Relaxed crystal structures

TlAlTiO4 (Imm2), relaxed in r2SCAN:
{"group": "Imm2", "cell": {"a": 5.708, "b": 8.396, "c": 9.946}, "sites": [["Tl", "2a", 0, 0, 0], ["Tl", "2b", 0, 0.5, 0.1586], ["Al", "4d", 0, 0.1939, 0.395], ["Ti", "4d", 0, 0.2845, 0.7393], ["O", "2a", 0, 0, 0.3461], ["O", "2b", 0, 0.5, 0.7422], ["O", "4d", 0, 0.2187, 0.5698], ["O", "8e", 0.2457, 0.2978, 0.3267]]}

TlAlO2 (I-42d), relaxed in r2SCAN:
{"group": "I-42d", "cell": {"a": 5.537, "c": 7.909}, "sites": [["Al", "4a", 0, 0, 0], ["Tl", "4b", 0, 0, 0.5], ["O", "8d", 0.0799, 0.25, 0.125]]}

TlAlO2 (R32), relaxed in r2SCAN:
{"group": "R32", "cell": {"a": 5.416, "c": 14.033}, "sites": [["Al", "6c", 0, 0, 0.1252], ["Tl", "6c", 0, 0, 0.3766], ["O", "3a", 0, 0, 0], ["O", "9e", 0.3916, 0, 0.5]]}

Tl2TiO3 (Cmcm), relaxed in r2SCAN:
{"group": "Cmcm", "cell": {"a": 10.292, "b": 7.192, "c": 5.51}, "sites": [["Tl", "8g", 0.1639, 0.6398, 0.25], ["Ti", "4c", 0, 0.0805, 0.25], ["O", "4c", 0, 0.3244, 0.25], ["O", "8e", 0.1228, 0, 0]]}

TlAlO2 (Pnma), relaxed in r2SCAN:
{"group": "Pnma", "cell": {"a": 5.504, "b": 5.707, "c": 7.795}, "sites": [["Tl", "4c", 0.0823, 0.25, 0.6195], ["Al", "4c", 0.052, 0.25, 0.1262], ["O", "4c", 0.356, 0.25, 0.1955], ["O", "4a", 0, 0, 0]]}

TlAlO2 (R-3c), relaxed in r2SCAN:
{"group": "R-3c", "cell": {"a": 5.415, "c": 28.089}, "sites": [["Al", "12c", 0, 0, 0.0626], ["Tl", "12c", 0, 0, 0.1883], ["O", "6b", 0, 0, 0], ["O", "18e", 0.3916, 0, 0.25]]}
